Relaxed point defects in MgHfZr2N4 (P4/mmm)

Each is one defect in a periodic cell, named by the atoms that it adds and removes. Nearby atoms may have rearranged, and its site needn't be the most stable one. Unless it was free, the lattice is the bulk crystal's, which may come from another functional.

One interstitial H atom (HHf4Mg4N16Zr8), relaxed in r2SCAN with the lattice free:
33
Lattice="9.0547 9.0547 0 -13.5789 -13.5851 -4.5462 9.0532 18.1108 0.0062" pbc="T T T"
Mg -9.076 -9.044 -4.531
N -9.087 -6.777 -4.521
Hf -6.821 -6.784 -4.508
N -6.827 -4.518 -4.521
Mg -4.561 -4.529 -4.531
N -4.539 -2.265 -4.501
Hf -6.82 -2.247 -4.529
Mg -4.547 -0.004 -4.516
N -2.286 -0.011 -4.501
N -4.573 2.265 -4.537
Hf -2.303 2.27 -4.529
Mg -0.016 4.52 -4.533
Hf -2.268 6.773 -4.488
N 2.24 9.078 -4.537
H -1.186 5.691 -3.368
N -4.54 -4.503 -2.254
N -0.048 -0.011 -2.254
N 2.206 6.787 -2.258
Zr 2.225 9.055 -2.253
Zr 4.504 11.334 -2.253
N 6.772 11.353 -2.258
Zr 6.788 13.625 -2.274
Zr 8.988 15.826 -2.274
N -2.382 -2.169 -2.152
Zr -2.299 0.017 -2.239
Zr -0.018 2.266 -2.242
N 2.241 2.263 -2.215
N 0.038 4.466 -2.163
Zr 2.238 4.522 -2.242
Zr 4.487 6.803 -2.239
N 4.497 9.062 -2.233
N 11.205 18.042 -0.04
N 13.627 20.463 -0.04
